Relaxed structures: P-6m2 NbN(10-11) on R-3m Ba3V2O8(01-12)

4 cells of NbN(10-11) on 1 of Ba3V2O8(01-12), with [1-210] along [2-1-10]; the film is strained by +1.9% and −2.5% in the plane and +0.2% along its normal. The learned potential PET-MAD placed the film on the substrate, for up to three pairs of terminations. DFT then relaxed up to 6 Å on each side of the interface, with the rest of the substrate held and the rest of the film rigid, and the same atoms of each slab alone.

The interface (12 Ba, 28 N, 28 Nb, 32 O and 8 V atoms), relaxed in r2SCAN+rVV10:
108
Lattice="5.7508 0 0 0 7.8337 0 0 0 44.8" pbc="T T F"
O 5.738 6.183 6.657
Ba 2.868 5.485 7.225
O 5.718 1.034 7.466
V 5.741 7.279 7.948
O 1.462 3.849 8.757
O 4.288 3.852 8.761
O 1.448 7.022 8.895
O 4.303 7.007 8.917
Ba 2.883 1.533 8.987
V 0 3.64 9.634
O 0.001 2.114 10.393
Ba 2.877 5.387 10.742
O 0 4.824 10.881
O 2.874 0.279 11.313
Ba 0.001 7.557 11.471
O 2.877 3.012 11.81
V 2.875 1.482 12.536
O 1.476 5.928 13.23
O 4.274 5.928 13.23
Ba 0 3.612 13.372
O 1.476 1.297 13.515
O 4.274 1.297 13.515
V 2.875 5.742 14.209
O 2.875 4.199 14.931
Ba 0 7.494 15.222
O 2.875 6.955 15.425
O 0 2.38 15.831
Ba 2.875 1.841 16.034
O 0 5.136 16.325
V 0 3.593 17.047
O 1.399 0.205 17.741
O 4.352 0.205 17.741
Ba 2.875 5.723 17.883
O 1.399 3.407 18.026
O 4.352 3.407 18.026
V 0 0.019 18.72
O 0 6.307 19.424
Ba 2.875 1.705 19.894
O 0 1.203 19.968
O 2.875 4.405 20.302
Ba 0 3.923 20.439
O 2.876 7.149 20.886
V 2.875 5.581 21.559
Ba 5.75 7.641 22.307
O 1.414 5.366 22.411
O 4.336 5.366 22.412
O 1.516 2.008 22.484
O 4.234 2.008 22.484
V 2.875 2.005 23.574
Ba 0 3.701 23.893
O 2.875 3.499 24.47
O 2.875 0.713 24.843
Nb 1.417 0.337 26.42
Nb 4.333 0.336 26.42
Nb 2.875 4.292 26.389
Nb 5.75 4.314 26.628
N 1.412 2.558 26.817
N 4.338 2.558 26.817
N 2.875 6.466 26.791
N 5.75 6.53 26.852
Nb 2.875 2.119 28.325
Nb 5.75 2.094 28.352
Nb 1.452 6.052 28.369
Nb 4.298 6.052 28.369
N 1.439 0.433 28.64
N 4.31 0.433 28.639
N 2.875 4.341 28.65
N 5.75 4.359 28.703
Nb 1.443 3.859 30.273
Nb 4.307 3.859 30.273
Nb 2.875 7.787 30.266
Nb 5.75 7.78 30.275
N 2.875 2.189 30.573
N 5.75 2.186 30.585
N 1.441 6.112 30.589
N 4.309 6.112 30.589
Nb 1.437 1.692 32.183
Nb 4.312 1.692 32.183
Nb 2.875 5.609 32.183
Nb 5.75 5.609 32.183
N 2.875 0.019 32.496
N 5.75 0.019 32.496
N 1.437 3.936 32.496
N 4.312 3.936 32.496
Nb 0 3.428 34.094
Nb 2.875 3.428 34.094
Nb 1.438 7.345 34.094
Nb 4.313 7.345 34.094
N 1.437 1.763 34.402
N 4.312 1.763 34.402
N 2.875 5.68 34.402
N 5.75 5.68 34.402
Nb 0 1.264 36.021
Nb 2.876 1.264 36.021
Nb 1.438 5.181 36.021
Nb 4.314 5.181 36.021
N 0 3.497 36.313
N 2.875 3.497 36.313
N 1.437 7.414 36.313
N 4.313 7.414 36.313
Nb 1.442 2.942 37.897
Nb 4.318 2.942 37.897
Nb 0.005 6.859 37.897
Nb 2.88 6.859 37.897
N 2.874 1.433 38.137
N 5.75 1.433 38.137
N 1.437 5.35 38.137
N 4.312 5.35 38.137

The strained slab of P-6m2 NbN(10-11) alone (28 N and 28 Nb atoms), relaxed in r2SCAN+rVV10:
56
Lattice="5.7508 0 0 0 7.8337 0 0 0 25.6" pbc="T T F"
Nb 1.439 0.264 6.953
Nb 4.314 0.264 6.953
Nb 0.001 4.181 6.953
Nb 2.876 4.181 6.953
N 1.439 2.464 7.288
N 4.314 2.464 7.288
N 0.001 6.381 7.288
N 2.876 6.381 7.289
Nb 0.001 2 8.826
Nb 2.876 2 8.826
Nb 1.439 5.917 8.826
Nb 4.314 5.917 8.826
N 1.439 0.313 9.113
N 4.314 0.313 9.113
N 0.001 4.23 9.113
N 2.876 4.23 9.113
Nb 1.439 3.753 10.742
Nb 4.314 3.753 10.742
Nb 0.001 7.669 10.742
Nb 2.876 7.669 10.742
N 0.001 2.079 11.05
N 2.876 2.079 11.05
N 1.439 5.996 11.05
N 4.314 5.996 11.05
Nb 1.439 1.577 12.651
Nb 4.314 1.577 12.651
Nb 0.001 5.494 12.651
Nb 2.876 5.494 12.651
N 1.439 3.821 12.964
N 4.314 3.821 12.964
N 0.001 7.738 12.964
N 2.876 7.738 12.964
Nb 0.002 3.313 14.562
Nb 2.877 3.313 14.562
Nb 1.439 7.23 14.562
Nb 4.315 7.23 14.562
N 1.439 1.648 14.87
N 4.314 1.648 14.87
N 0.001 5.564 14.87
N 2.876 5.564 14.87
Nb 0.002 1.149 16.489
Nb 2.877 1.149 16.489
Nb 1.44 5.066 16.489
Nb 4.315 5.066 16.489
N 0.001 3.382 16.781
N 2.877 3.382 16.781
N 1.439 7.299 16.781
N 4.314 7.299 16.781
Nb 1.444 2.827 18.365
Nb 4.319 2.827 18.365
Nb 0.006 6.744 18.365
Nb 2.882 6.744 18.365
N 0 1.318 18.604
N 2.876 1.318 18.604
N 1.438 5.235 18.604
N 4.314 5.235 18.604
